Relaxed structures from a DFT study of interstitial H in amorphous In-Ga oxide (In:Ga = 2:1)

They can include metastable forms and reference structures, such as a clean host or a free molecule. Learned potentials proposed many of the starting structures, and made any amorphous part.

A periodic cell (Ga24HIn48O108, charge +1), relaxed in r2SCAN:
181
Lattice="13.1881 0 0 0 13.1881 0 0 0 13.1881" pbc="T T T"
In 2.543 0.851 0.203
In 8.303 0.972 0.233
O 11.973 10.57 0.327
O 7.529 7.386 0.356
In 0.764 11.225 0.381
O 2.818 11.936 0.359
O 10.251 12.896 0.472
O 10.581 8.17 0.584
O 2.401 6.825 0.785
Ga 4.431 11.13 0.819
O 3.662 3.589 0.87
Ga 0.585 7.014 0.998
Ga 8.829 8.528 0.96
O 8.218 10.269 0.966
In 11.878 0.925 1.074
In 9.958 4.061 1.109
O 0.734 0.402 1.225
O 6.356 1.978 1.321
O 11.784 3.012 1.424
O 7.573 4.793 1.435
Ga 0.118 3.983 1.515
O 0.412 8.758 1.515
Ga 11.765 9.284 1.633
O 8.983 2.372 1.849
O 5.627 8.435 1.864
O 7.774 12.992 1.926
O 12.863 5.75 1.976
O 3.601 0.878 2.063
In 9.461 11.839 2.189
Ga 7.136 3.269 2.425
In 6.835 6.646 2.369
In 3.623 7.61 2.41
In 5.787 0.248 2.469
O 4.775 5.944 2.537
O 5.205 11.365 2.467
O 0.684 11.284 2.615
O 1.356 3.646 2.78
O 10.048 5.307 2.799
O 8.339 8.231 2.762
O 3.063 9.553 2.776
In 3.396 2.9 2.928
In 6.816 9.971 2.85
O 10.941 10.477 2.908
O 10.97 0.199 2.978
In 1.907 13.068 3.113
O 11.662 8.068 3.196
O 5.445 3.438 3.421
Ga 11.486 6.244 3.427
In 1.075 9.329 3.511
In 9.714 1.761 3.713
O 1.922 7.278 3.884
O 8.477 10.77 3.885
In 9.865 8.846 4.061
In 12.19 11.938 4.055
O 7.973 3.106 4.155
In 1.373 5.217 4.194
O 6.984 5.82 4.243
Ga 3.919 10.329 4.213
Ga 5.047 5.231 4.283
O 0.368 0.225 4.512
O 5.736 0.63 4.482
O 2.656 1.508 4.508
O 3.113 11.929 4.503
O 3.249 4.417 4.565
O 10.672 3.329 4.726
In 8.927 5.014 4.652
O 12.609 5.563 4.737
O 5.604 9.779 4.667
O 10.046 6.821 5.031
O 8.882 0.457 5.11
O 0.091 10.3 5.125
In 6.213 2.53 5.256
O 4.641 6.841 5.348
O 2.809 9.561 5.605
In 4.061 0.205 5.684
Ga 1.196 1.26 5.796
In 9.009 11.583 5.788
In 2.793 7.499 5.937
O 11.106 11.861 5.934
O 5.494 4.396 6.043
O 9.851 9.432 6.057
Ga 11.38 2.937 6.322
Ga 6.31 9.583 6.342
O 1.638 5.757 6.534
O 7.25 8.062 6.479
In 1.583 11.097 6.461
O 4.558 2.02 6.649
In 3.424 3.805 6.641
Ga 8.853 1.223 6.748
In 6.205 6.258 6.688
In 12.725 6.253 6.671
O 7.182 11.165 6.708
O 12.466 1.463 6.777
O 1.568 2.793 6.8
O 8.261 5.415 6.771
In 11.82 9.954 6.758
O 2.13 13.106 6.83
In 9.256 7.509 6.912
O 7.276 2.089 7.081
O 12.959 8.237 7.217
O 9.87 2.638 7.323
O 12.158 4.202 7.497
O 4.818 12.514 7.556
O 9.375 12.965 7.729
O 10.96 6.653 7.944
O 12.999 11.407 7.884
O 2.947 7.69 8.005
In 11.567 12.972 7.99
In 8.291 3.81 8.118
O 5.421 9.678 8.146
Ga 6.302 11.576 8.325
In 5.612 1.693 8.414
In 0.263 2.659 8.429
O 2.405 10.662 8.426
O 3.829 4.691 8.5
Ga 3.589 9.257 8.651
O 10.992 9.456 8.673
In 2.174 5.87 8.776
O 5.879 6.585 8.767
In 3.087 12.742 8.815
O 8.69 8.21 8.934
Ga 11.313 5.096 8.977
Ga 12.131 7.967 9.022
O 13.186 6.158 9.194
O 6.53 0.019 9.409
O 3.789 1.48 9.428
O 6.604 3.395 9.374
O 9.479 4.941 9.44
O 7.822 10.9 9.438
O 12.189 1.318 9.525
In 6.672 8.317 9.575
Ga 9.563 10.062 9.632
O 8.946 1.967 9.844
O 1.489 3.659 9.787
O 1.296 12.985 9.81
In 8.671 12.988 9.762
In 0.547 10.985 9.894
O 10.563 11.943 9.857
Ga 9.213 6.727 9.969
O 0.145 8.932 10.044
In 5.338 5.088 10.153
O 11.845 4.077 10.433
O 3.526 8.822 10.444
O 4.147 11.713 10.459
Ga 2.865 2.521 10.641
O 10.898 7.187 10.594
In 10.713 2.413 10.946
O 7.656 6.66 10.867
Ga 0.107 0.655 11.032
Ga 7.679 2.786 10.992
O 2.151 6.172 11.033
In 0.342 5.044 11.11
O 3.95 3.882 11.309
In 1.583 8.142 11.261
O 6.367 9.312 11.346
In 5.423 13.128 11.323
O 9.522 9.96 11.501
Ga 3.509 10.36 11.5
O 12.91 12.082 11.639
O 1.487 1.813 11.778
O 6.634 4.133 11.824
O 1.654 10.168 11.835
O 8.48 12.652 11.818
O 6.729 1.49 11.895
In 10.826 11.62 12.031
O 4.062 1.297 12.111
O 4.974 6.305 12.121
In 7.605 10.791 12.13
O 11.969 1.385 12.19
O 9.143 2.837 12.364
Ga 11.097 6.996 12.414
O 12.978 6.824 12.471
H 1.072 3.136 12.591
In 7.865 5.56 12.604
In 3.281 5.275 12.84
O 10.003 5.552 12.81
In 5.579 8.12 12.843
In 5.261 2.841 12.909
O 5.824 11.852 12.931
O 0.914 4.076 12.956
O 4.091 9.579 13.082

A periodic cell (Ga24HIn48O108, charge +1), relaxed in HSE06:
181
Lattice="13.1881 0 0 0 13.1881 0 0 0 13.1881" pbc="T T T"
In 2.546 0.821 0.191
In 8.32 0.97 0.227
O 11.995 10.566 0.325
O 2.843 11.922 0.316
O 7.517 7.372 0.364
In 0.765 11.245 0.386
O 10.268 12.883 0.468
O 10.563 8.185 0.556
O 2.395 6.812 0.8
Ga 4.474 11.149 0.786
O 3.703 3.641 0.88
Ga 0.579 7.008 0.996
Ga 8.814 8.519 0.96
O 8.214 10.261 0.955
In 11.884 0.919 1.062
In 9.969 4.048 1.122
O 0.727 0.35 1.192
O 6.341 1.982 1.346
O 11.8 3.001 1.413
O 7.55 4.797 1.44
Ga 0.122 3.988 1.516
O 0.392 8.734 1.559
Ga 11.753 9.28 1.626
O 8.985 2.375 1.853
O 5.622 8.434 1.853
O 7.795 13.003 1.912
O 12.856 5.746 1.973
O 3.565 0.896 2.055
In 9.466 11.836 2.178
Ga 7.121 3.28 2.435
In 6.814 6.645 2.37
In 3.614 7.618 2.4
O 5.251 11.389 2.423
In 5.816 0.255 2.485
O 4.764 5.972 2.578
O 0.709 11.285 2.616
O 1.371 3.679 2.776
O 10.05 5.271 2.817
O 8.318 8.233 2.76
O 3.079 9.545 2.813
In 6.809 9.966 2.843
In 3.394 2.912 2.926
O 10.943 10.482 2.901
O 10.971 0.199 2.969
In 1.921 13.065 3.12
O 11.591 8.05 3.168
O 5.428 3.446 3.438
Ga 11.472 6.233 3.429
In 1.089 9.346 3.509
In 9.711 1.756 3.71
O 1.931 7.291 3.903
O 8.472 10.772 3.866
In 12.193 11.94 4.047
In 9.845 8.838 4.051
O 7.962 3.105 4.155
In 1.379 5.239 4.195
O 6.975 5.815 4.233
Ga 5.038 5.238 4.305
Ga 3.916 10.317 4.256
O 0.374 0.221 4.5
O 5.731 0.653 4.482
O 2.66 1.504 4.511
O 3.162 11.944 4.478
O 3.235 4.42 4.589
In 8.903 5.014 4.65
O 10.667 3.298 4.736
O 12.619 5.592 4.736
O 5.613 9.789 4.672
O 10.015 6.806 5.032
O 8.888 0.459 5.112
O 0.103 10.303 5.123
In 6.208 2.541 5.262
O 4.64 6.832 5.394
O 2.813 9.574 5.64
In 4.067 0.207 5.687
Ga 1.207 1.246 5.792
In 9.008 11.585 5.76
In 2.798 7.507 5.946
O 11.095 11.84 5.909
O 9.845 9.418 6.035
O 5.489 4.394 6.054
Ga 11.371 2.924 6.332
Ga 6.323 9.576 6.348
O 1.623 5.789 6.542
O 7.239 8.046 6.493
In 1.562 11.085 6.489
In 3.424 3.789 6.647
Ga 8.848 1.222 6.748
O 4.562 2.015 6.659
In 6.198 6.247 6.715
In 12.722 6.259 6.672
In 11.801 9.956 6.745
O 7.198 11.157 6.704
O 12.46 1.454 6.783
O 1.575 2.769 6.808
O 8.24 5.401 6.772
O 2.136 13.082 6.817
In 9.248 7.501 6.904
O 7.271 2.086 7.081
O 12.926 8.242 7.207
O 9.853 2.641 7.321
O 12.159 4.192 7.499
O 4.824 12.515 7.561
O 9.395 12.981 7.733
O 10.963 6.647 7.937
O 12.976 11.405 7.88
O 2.949 7.708 8.008
In 11.567 12.981 8
In 8.287 3.808 8.119
O 5.434 9.68 8.153
Ga 6.318 11.578 8.318
In 5.617 1.685 8.416
In 0.267 2.658 8.42
O 2.402 10.668 8.43
O 3.798 4.697 8.494
Ga 3.598 9.272 8.655
O 10.968 9.453 8.654
In 2.169 5.895 8.763
O 5.879 6.562 8.791
In 3.091 12.742 8.816
O 8.683 8.181 8.92
Ga 11.321 5.094 8.975
Ga 12.117 7.975 9.008
O 0.006 6.158 9.185
O 6.533 0.02 9.411
O 3.802 1.473 9.444
O 6.611 3.383 9.377
O 9.486 4.937 9.417
O 7.844 10.925 9.423
O 12.203 1.329 9.52
In 6.691 8.281 9.587
Ga 9.578 10.103 9.629
O 1.474 3.633 9.8
O 1.292 12.974 9.792
In 8.679 12.998 9.765
O 8.959 1.964 9.866
In 0.539 10.991 9.886
O 10.569 11.953 9.854
Ga 9.223 6.716 9.96
O 0.137 8.945 10.022
In 5.329 5.065 10.157
O 11.836 4.096 10.449
O 3.5 8.855 10.446
O 4.115 11.738 10.48
Ga 2.864 2.519 10.646
O 10.9 7.176 10.595
O 7.686 6.646 10.881
Ga 0.11 0.654 11.023
In 10.723 2.423 10.954
Ga 7.682 2.777 11.005
O 2.135 6.187 11.027
In 0.35 5.039 11.101
In 1.572 8.153 11.225
O 3.941 3.89 11.309
O 6.419 9.29 11.342
In 5.415 13.145 11.314
O 9.537 9.991 11.49
Ga 3.471 10.384 11.518
O 12.909 12.079 11.618
O 1.5 1.784 11.78
O 6.635 4.13 11.83
O 8.492 12.659 11.813
O 6.733 1.491 11.915
O 1.629 10.15 11.858
In 10.843 11.618 12.032
O 4.074 1.311 12.131
O 4.964 6.326 12.106
In 7.623 10.8 12.121
O 11.966 1.377 12.179
O 9.15 2.828 12.369
Ga 11.091 6.982 12.416
O 12.969 6.813 12.477
H 1.068 3.137 12.597
In 7.867 5.552 12.615
In 3.296 5.294 12.835
O 9.995 5.544 12.84
In 5.59 8.128 12.832
In 5.265 2.844 12.925
O 5.847 11.851 12.88
O 0.906 4.067 12.95
O 4.12 9.593 13.068

A periodic cell (Ga24HIn48O108, charge +1), relaxed in r2SCAN:
181
Lattice="13.1881 0 0 0 13.1881 0 0 0 13.1881" pbc="T T T"
In 2.48 0.825 0.169
In 8.298 0.972 0.232
O 2.81 11.921 0.345
O 11.943 10.611 0.354
In 0.765 11.175 0.381
O 7.51 7.349 0.455
O 10.228 12.915 0.489
O 10.553 8.19 0.562
O 2.42 6.938 0.735
Ga 4.447 11.159 0.781
In 11.907 0.899 1.046
O 3.887 3.741 0.97
In 10.138 4.016 1.018
Ga 0.587 6.995 0.967
Ga 8.81 8.556 0.951
O 8.202 10.297 0.954
O 0.721 0.343 1.221
O 6.362 1.957 1.323
O 11.927 3.007 1.294
Ga 0.266 4.015 1.396
O 7.011 4.792 1.432
H 6.03 4.852 1.357
O 0.388 8.751 1.51
Ga 11.751 9.282 1.621
O 8.946 2.519 1.859
O 5.615 8.517 1.883
O 3.567 0.895 2.034
O 12.853 5.744 1.965
O 7.811 13.057 1.984
In 9.477 11.851 2.196
In 3.592 7.638 2.381
O 5.199 11.409 2.437
In 5.769 0.263 2.47
Ga 7.127 3.182 2.5
In 6.808 6.839 2.531
O 4.797 6.014 2.595
O 0.683 11.269 2.618
O 9.986 5.282 2.719
O 1.382 3.636 2.768
O 8.35 8.308 2.776
O 3.046 9.565 2.795
In 6.815 10.073 2.846
In 3.4 2.894 2.929
O 10.946 10.477 2.922
O 10.98 0.23 2.97
In 1.922 13.046 3.1
O 11.626 8.041 3.163
Ga 11.463 6.207 3.358
O 5.439 3.414 3.468
In 1.052 9.312 3.498
In 9.699 1.757 3.701
O 1.914 7.267 3.877
O 8.484 10.811 3.886
In 9.888 8.852 4.069
In 12.197 11.935 4.05
O 7.961 3.071 4.205
In 1.349 5.204 4.18
O 7.006 5.779 4.25
Ga 3.901 10.3 4.247
Ga 5.038 5.226 4.313
O 0.376 0.221 4.487
O 5.731 0.621 4.492
O 2.673 1.493 4.509
O 3.113 11.914 4.505
O 3.241 4.426 4.572
O 10.654 3.337 4.717
In 8.945 4.977 4.667
O 12.572 5.54 4.7
O 5.611 9.799 4.661
O 10.032 6.792 5.006
O 8.883 0.457 5.105
O 0.086 10.277 5.117
In 6.187 2.512 5.303
O 4.652 6.834 5.38
O 2.819 9.539 5.634
In 4.058 0.185 5.694
Ga 1.203 1.244 5.776
In 9.004 11.586 5.796
In 2.778 7.471 5.931
O 11.1 11.845 5.921
O 5.484 4.387 6.064
O 9.841 9.415 6.059
Ga 11.372 2.929 6.315
Ga 6.305 9.561 6.343
O 7.235 8.032 6.447
O 1.601 5.741 6.519
In 1.577 11.077 6.459
In 3.404 3.797 6.641
In 12.678 6.219 6.64
Ga 8.842 1.222 6.741
O 12.452 1.446 6.745
O 4.537 2.003 6.682
In 6.186 6.238 6.745
In 11.815 9.923 6.746
O 7.187 11.137 6.721
O 1.557 2.778 6.779
O 8.249 5.397 6.784
O 2.127 13.09 6.818
In 9.239 7.483 6.891
O 7.268 2.079 7.107
O 12.941 8.195 7.192
O 9.858 2.634 7.307
O 12.146 4.179 7.506
O 4.807 12.473 7.552
O 9.361 12.957 7.715
O 12.99 11.368 7.843
O 10.934 6.63 7.939
O 2.949 7.657 7.992
In 11.568 12.946 7.962
In 8.303 3.804 8.145
O 5.421 9.65 8.15
Ga 6.293 11.556 8.326
In 5.609 1.7 8.441
In 0.26 2.622 8.406
O 2.405 10.627 8.418
O 3.808 4.697 8.489
Ga 3.581 9.219 8.654
O 11.006 9.446 8.678
In 2.128 5.861 8.767
O 5.902 6.572 8.817
In 3.08 12.709 8.811
O 8.683 8.215 8.897
Ga 11.358 5.097 9.025
Ga 12.131 7.935 9.008
O 13.143 6.106 9.209
O 6.523 0.004 9.407
O 6.594 3.403 9.388
O 12.168 1.297 9.488
O 3.825 1.415 9.494
O 9.495 4.936 9.467
O 7.806 10.883 9.46
In 6.682 8.335 9.594
Ga 9.579 10.068 9.629
O 1.235 12.929 9.691
In 8.66 12.987 9.746
O 8.94 1.975 9.835
O 1.498 3.601 9.76
O 10.55 11.937 9.827
Ga 9.226 6.739 9.928
In 0.539 10.924 9.852
O 0.182 8.882 9.993
In 5.275 5.075 10.161
O 3.522 8.793 10.448
O 11.846 4.057 10.493
O 4.114 11.7 10.477
O 10.897 7.196 10.576
Ga 2.84 2.477 10.661
In 10.731 2.364 10.916
O 7.713 6.763 10.901
Ga 0.105 0.581 10.977
Ga 7.696 2.796 10.994
O 2.156 6.151 10.96
In 0.412 4.902 11.17
O 3.945 3.842 11.318
In 1.553 8.09 11.288
In 5.382 13.147 11.303
O 6.369 9.3 11.38
O 9.53 9.976 11.499
Ga 3.481 10.327 11.499
O 12.915 12.006 11.587
O 1.489 1.656 11.686
O 6.688 4.152 11.833
O 8.51 12.666 11.807
O 6.733 1.499 11.883
O 1.638 10.112 11.854
In 10.824 11.657 12.021
O 11.916 1.237 12.137
In 7.604 10.81 12.099
O 4.066 1.297 12.176
O 4.965 6.267 12.159
O 9.187 2.817 12.378
O 12.972 6.903 12.448
Ga 11.103 7.03 12.39
In 7.872 5.614 12.58
In 3.197 5.249 12.848
O 9.982 5.58 12.826
In 5.271 2.839 12.894
In 5.556 8.099 12.854
O 5.848 11.889 12.913
O 1.153 4.408 13.034
O 4.106 9.589 13.084

A periodic cell (Ga24HIn48O108, charge +1), relaxed in HSE06:
181
Lattice="13.1881 0 0 0 13.1881 0 0 0 13.1881" pbc="T T T"
In 2.494 0.787 0.162
In 8.316 0.966 0.222
O 2.839 11.898 0.312
O 11.969 10.601 0.357
In 0.769 11.191 0.404
O 7.504 7.324 0.459
O 10.539 8.207 0.539
O 10.251 12.901 0.479
O 2.415 6.92 0.756
Ga 4.485 11.157 0.758
O 8.202 10.281 0.948
In 11.918 0.898 1.03
O 3.921 3.773 0.971
In 10.151 4.002 1.037
Ga 0.586 7.009 0.98
Ga 8.798 8.539 0.956
O 0.716 0.291 1.185
O 6.346 1.953 1.35
O 11.945 3.003 1.29
Ga 0.274 4.03 1.388
H 6.012 4.834 1.359
O 6.989 4.785 1.437
O 0.378 8.74 1.579
Ga 11.744 9.279 1.626
O 8.944 2.521 1.865
O 5.618 8.508 1.867
O 3.533 0.913 2.03
O 12.844 5.745 1.953
O 7.832 13.062 1.962
In 9.485 11.849 2.183
In 3.589 7.643 2.369
O 5.247 11.423 2.401
In 5.802 0.262 2.492
Ga 7.115 3.187 2.509
In 6.787 6.829 2.526
O 4.785 6.034 2.631
O 0.712 11.277 2.633
O 9.995 5.25 2.736
O 1.407 3.684 2.755
O 8.326 8.303 2.778
O 3.074 9.564 2.803
In 6.815 10.056 2.839
In 3.402 2.908 2.927
O 10.947 10.483 2.921
O 10.979 0.236 2.958
O 11.549 8.021 3.133
In 1.932 13.053 3.11
Ga 11.46 6.194 3.352
O 5.424 3.42 3.485
In 1.092 9.344 3.519
In 9.697 1.756 3.7
O 1.93 7.28 3.886
O 8.476 10.816 3.866
In 12.197 11.944 4.046
In 9.866 8.841 4.061
O 7.95 3.071 4.205
In 1.362 5.228 4.184
O 7.003 5.773 4.236
Ga 5.033 5.231 4.334
Ga 3.908 10.307 4.257
O 0.377 0.228 4.476
O 5.73 0.644 4.495
O 2.677 1.496 4.511
O 3.173 11.941 4.47
O 3.231 4.428 4.6
O 10.64 3.318 4.732
In 8.928 4.977 4.667
O 12.588 5.571 4.698
O 5.613 9.8 4.667
O 9.999 6.782 5.016
O 8.889 0.464 5.109
O 0.082 10.293 5.119
In 6.183 2.526 5.311
O 4.656 6.828 5.418
O 2.777 9.555 5.603
In 4.065 0.192 5.698
Ga 1.216 1.236 5.771
In 8.999 11.592 5.768
In 2.791 7.487 5.923
O 11.084 11.838 5.904
O 9.831 9.407 6.036
O 5.479 4.388 6.077
Ga 11.359 2.922 6.328
Ga 6.316 9.558 6.347
O 1.591 5.785 6.521
O 7.221 8.02 6.468
In 1.55 11.069 6.484
In 12.677 6.229 6.641
Ga 8.835 1.224 6.745
O 4.542 2.002 6.694
In 3.403 3.785 6.653
In 11.789 9.932 6.735
O 7.198 11.133 6.713
O 12.44 1.443 6.753
O 1.562 2.759 6.785
O 8.227 5.386 6.79
In 6.179 6.23 6.77
O 2.132 13.067 6.801
In 9.23 7.478 6.887
O 7.261 2.077 7.109
O 12.903 8.208 7.179
O 9.839 2.64 7.311
O 12.149 4.173 7.504
O 4.813 12.476 7.558
O 9.371 12.973 7.722
O 12.961 11.372 7.843
O 10.935 6.626 7.933
O 2.961 7.693 7.976
In 11.559 12.957 7.967
In 8.298 3.806 8.149
O 5.433 9.656 8.161
Ga 6.308 11.556 8.32
In 5.616 1.687 8.444
In 0.26 2.619 8.395
O 2.403 10.635 8.409
O 3.769 4.713 8.488
In 2.13 5.92 8.747
Ga 3.589 9.241 8.671
O 10.975 9.444 8.658
O 5.891 6.553 8.839
In 3.085 12.704 8.814
O 8.676 8.18 8.884
Ga 11.369 5.099 9.019
Ga 12.114 7.947 8.99
O 13.154 6.108 9.184
O 6.524 0 9.414
O 6.598 3.391 9.395
O 9.508 4.929 9.448
O 7.827 10.901 9.443
O 12.178 1.303 9.486
O 3.838 1.403 9.5
In 6.702 8.298 9.599
Ga 9.591 10.111 9.627
O 1.237 12.915 9.682
O 1.487 3.548 9.775
In 0.522 10.936 9.843
O 10.549 11.947 9.827
In 8.665 12.993 9.754
O 8.951 1.969 9.861
Ga 9.242 6.727 9.919
O 0.167 8.902 9.969
In 5.259 5.057 10.167
O 11.848 4.074 10.499
O 3.471 8.822 10.453
O 4.08 11.713 10.501
O 10.904 7.184 10.579
Ga 2.845 2.458 10.668
In 10.742 2.376 10.922
O 2.13 6.168 10.941
O 7.741 6.738 10.905
Ga 0.108 0.58 10.971
Ga 7.698 2.786 11.009
In 0.44 4.874 11.141
O 3.938 3.837 11.32
In 1.505 8.096 11.276
In 5.379 13.147 11.301
O 6.42 9.268 11.376
O 9.542 10 11.489
Ga 3.432 10.342 11.524
O 12.903 12.007 11.566
O 1.513 1.613 11.693
O 6.694 4.146 11.845
O 8.51 12.664 11.806
O 6.737 1.496 11.903
O 1.603 10.092 11.893
In 10.841 11.641 12.025
O 11.931 1.258 12.132
O 4.938 6.279 12.136
In 7.62 10.805 12.099
O 4.081 1.299 12.188
O 9.198 2.805 12.385
Ga 11.106 7.025 12.395
O 12.976 6.942 12.465
In 7.888 5.603 12.58
In 3.195 5.252 12.847
In 5.563 8.093 12.836
In 5.276 2.834 12.906
O 9.987 5.572 12.857
O 5.865 11.871 12.87
O 1.153 4.417 13.017
O 4.133 9.589 13.068

A periodic cell (Ga24HIn48O108, charge -1), relaxed in r2SCAN:
181
Lattice="13.1881 0 0 0 13.1881 0 0 0 13.1881" pbc="T T T"
In 8.287 1.002 0.232
In 2.518 1.09 0.292
O 12.004 10.582 0.294
In 0.782 11.316 0.328
O 2.818 12.054 0.292
O 7.472 7.372 0.35
H 5.042 4.654 0.517
O 10.246 12.885 0.485
O 10.542 8.196 0.571
O 2.488 6.912 0.766
Ga 4.431 11.263 0.765
O 3.227 3.086 0.903
Ga 0.64 6.902 0.92
Ga 8.78 8.526 0.931
O 8.181 10.272 0.943
In 11.872 0.956 1.062
In 10.012 4.077 1.096
O 0.71 0.373 1.226
O 6.369 1.977 1.329
O 11.883 3.068 1.256
O 7.635 4.796 1.443
Ga 0.244 4.009 1.479
O 0.394 8.665 1.479
Ga 11.782 9.275 1.574
O 9.066 2.367 1.813
O 5.586 8.406 1.855
O 7.798 13.03 1.957
O 12.936 5.768 2.081
O 3.646 0.704 2.171
In 9.452 11.828 2.171
Ga 7.101 3.297 2.414
In 6.793 6.624 2.35
In 3.604 7.622 2.438
O 5.223 11.36 2.42
In 5.794 0.239 2.495
O 4.724 5.937 2.592
O 0.671 11.232 2.581
O 8.305 8.223 2.737
O 10.101 5.301 2.8
In 6.778 9.959 2.826
O 1.246 3.558 2.922
O 3.011 9.525 2.897
O 10.933 10.462 2.864
O 10.988 0.203 2.975
In 3.316 2.801 3.001
In 1.935 12.952 3.106
O 11.684 8.089 3.218
O 5.4 3.413 3.409
Ga 11.536 6.252 3.421
In 0.972 9.236 3.453
In 9.689 1.734 3.694
O 8.463 10.752 3.861
O 1.9 7.257 3.956
In 9.847 8.834 4.025
In 12.192 11.906 4.016
O 7.956 3.087 4.115
In 1.325 5.195 4.222
O 6.972 5.778 4.213
Ga 5.013 5.204 4.302
Ga 3.883 10.244 4.338
O 0.405 0.137 4.517
O 5.756 0.595 4.521
O 2.653 1.449 4.545
O 3.219 4.391 4.587
In 8.931 5.006 4.619
O 3.089 11.858 4.582
O 10.643 3.3 4.729
O 5.614 9.775 4.671
O 12.568 5.561 4.803
O 9.998 6.834 5
O 8.864 0.433 5.091
O 0.125 10.257 5.109
In 6.204 2.515 5.245
O 4.632 6.812 5.382
In 4.066 0.174 5.699
Ga 1.182 1.22 5.797
O 2.933 9.531 5.821
In 9.001 11.559 5.767
O 11.099 11.837 5.885
O 5.491 4.371 6.037
In 2.778 7.456 5.985
O 9.844 9.427 6.028
Ga 11.373 2.927 6.323
O 7.245 8.033 6.425
Ga 6.303 9.557 6.359
In 1.594 11.087 6.452
O 4.546 2.005 6.649
O 1.629 5.711 6.571
Ga 8.842 1.204 6.726
O 12.46 1.438 6.744
In 3.404 3.789 6.653
In 6.21 6.226 6.696
In 12.726 6.227 6.736
In 11.816 9.938 6.725
O 7.189 11.136 6.721
O 1.552 2.766 6.789
O 8.265 5.382 6.752
O 2.133 13.097 6.842
In 9.244 7.504 6.885
O 7.275 2.079 7.059
O 12.943 8.229 7.213
O 9.865 2.603 7.316
O 12.134 4.167 7.531
O 4.81 12.474 7.555
O 9.373 12.949 7.707
O 12.983 11.389 7.834
O 10.916 6.654 7.944
O 2.933 7.649 8.05
In 11.568 12.963 7.982
In 8.315 3.798 8.127
O 5.424 9.654 8.153
Ga 6.298 11.57 8.334
In 5.61 1.719 8.411
In 0.269 2.633 8.425
O 2.388 10.659 8.444
O 3.836 4.695 8.483
Ga 3.571 9.243 8.635
O 10.985 9.476 8.657
In 2.146 5.827 8.821
O 5.939 6.556 8.765
In 3.079 12.742 8.818
O 8.668 8.242 8.895
Ga 11.365 5.117 9.042
Ga 12.115 7.973 9.022
O 13.121 6.134 9.162
O 6.592 3.399 9.333
O 6.528 0.041 9.394
O 3.794 1.47 9.431
O 12.154 1.339 9.499
O 9.504 4.942 9.453
O 7.817 10.934 9.453
In 6.662 8.291 9.618
Ga 9.558 10.081 9.62
O 1.222 12.989 9.682
In 8.668 13.017 9.747
O 8.936 1.995 9.831
O 1.494 3.652 9.762
In 0.55 10.968 9.85
O 10.56 11.966 9.834
Ga 9.231 6.752 9.914
O 0.153 8.929 10.013
In 5.278 5.103 10.163
O 3.521 8.858 10.441
O 11.855 4.097 10.524
O 4.148 11.746 10.453
O 10.894 7.234 10.568
Ga 2.859 2.474 10.689
O 7.733 6.756 10.896
Ga 0.105 0.64 10.995
In 10.706 2.423 10.951
Ga 7.664 2.821 10.979
O 2.109 6.186 10.964
In 0.422 4.914 11.225
In 5.393 0.018 11.308
O 3.893 3.89 11.311
In 1.57 8.139 11.27
O 6.363 9.339 11.356
O 9.525 10.003 11.489
Ga 3.491 10.394 11.49
O 12.92 12.061 11.579
O 1.461 1.729 11.702
O 6.66 4.21 11.731
O 1.647 10.176 11.827
O 8.498 12.697 11.807
O 6.718 1.552 11.91
O 4.842 6.419 11.924
In 10.839 11.665 12.018
O 11.887 1.262 12.144
O 4.062 1.355 12.114
In 7.596 10.835 12.103
O 9.138 2.878 12.35
O 12.966 6.935 12.432
Ga 11.105 7.042 12.387
In 7.901 5.567 12.585
O 10.028 5.592 12.815
In 5.506 8.125 12.813
In 3.29 5.196 12.942
O 5.858 11.939 12.903
In 5.214 2.929 12.975
O 1.104 4.614 13.149
O 4.11 9.671 13.084
